Monoclinic Sc2InAuSe4 from first principles

Sc2InAuSe4 was built from ScInSe2 (R-3m; itself a constructed crystal) by replacing 50% of the In by Tl in an ordered pattern, then replacing Tl by Au.

How was it computed?
r2SCAN: meta-GGA DFT (our DFT code), gave the structure
PBEsol: plane-wave DFT (VASP), relaxed for itself
PET-MAD-S 1.6: machine-learned potential, relaxed for itself
LDA: plane-wave DFT (our DFT code), relaxed for itself

Computing times, on virtual CPUs of a shared AMD EPYC server
Method | k-points | One run
r2SCAN (our DFT code) | 6×10×5 | 2.5 min on 1 CPU
r2SCAN (VASP) | 6×10×5 | not given
PBEsol (VASP) | 6×10×5 | not given
LDA (our DFT code) | 6×10×5 | 53 s on 1 CPU
revTPSS (VASP) | 6×10×5 | not given
HSE06 (our DFT code) | 6×10×5 | 2.1 min on 8 CPUs
PET-MAD-S 1.6 | n/a | under 1 s on 1 CPU
One run is the wall time to compute the 8-atom cell from scratch, at fixed geometry with those k-points, plus any analysis of its bands, orbitals and charges, which differs between methods.

A machine-learned potential finds that this structure, once disturbed, distorts and gains at least 124 meV per atom. The density of states is a broadened average over interpolated bands, and can be 20% or more from the value at the Fermi level itself.

Where are the atoms?
The crystal is monoclinic (P2/m). Its primitive cell in POSCAR format:
Sc2InAuSe4
1.0
5.8341 -3.3683 -0.4377
1.9655 3.4043 0
-2.3709 1.3688 7.3947
Sc Se Au In
2 4 1 1
Direct
0 0 0
0.5 0.5 0
0.2187 0 0.7684
0.7379 0.5 0.8043
0.7813 0 0.2316
0.2621 0.5 0.1957
0 0.5 0.5
0.5 0 0.5

What is known of its stability?
At 0 K, PET-MAD-S 1.6 finds it unstable, with imaginary vibration at the zone centre (down to 35i cm⁻¹).

What does the calculation predict?
Formation energy (eV/atom): r2SCAN gives −1.152, PBEsol gives −0.972, PET-MAD-S 1.6 gives −1.144, LDA gives −0.986
Volume per atom (Å³): r2SCAN gives 23.89, PBEsol gives 22.65, PET-MAD-S 1.6 gives 24.09, LDA gives 21.78
Density of states at E_F (states/eV per atom): r2SCAN gives 0.07, PBEsol gives 0.13, LDA gives 0.15

It has no band gap in r2SCAN.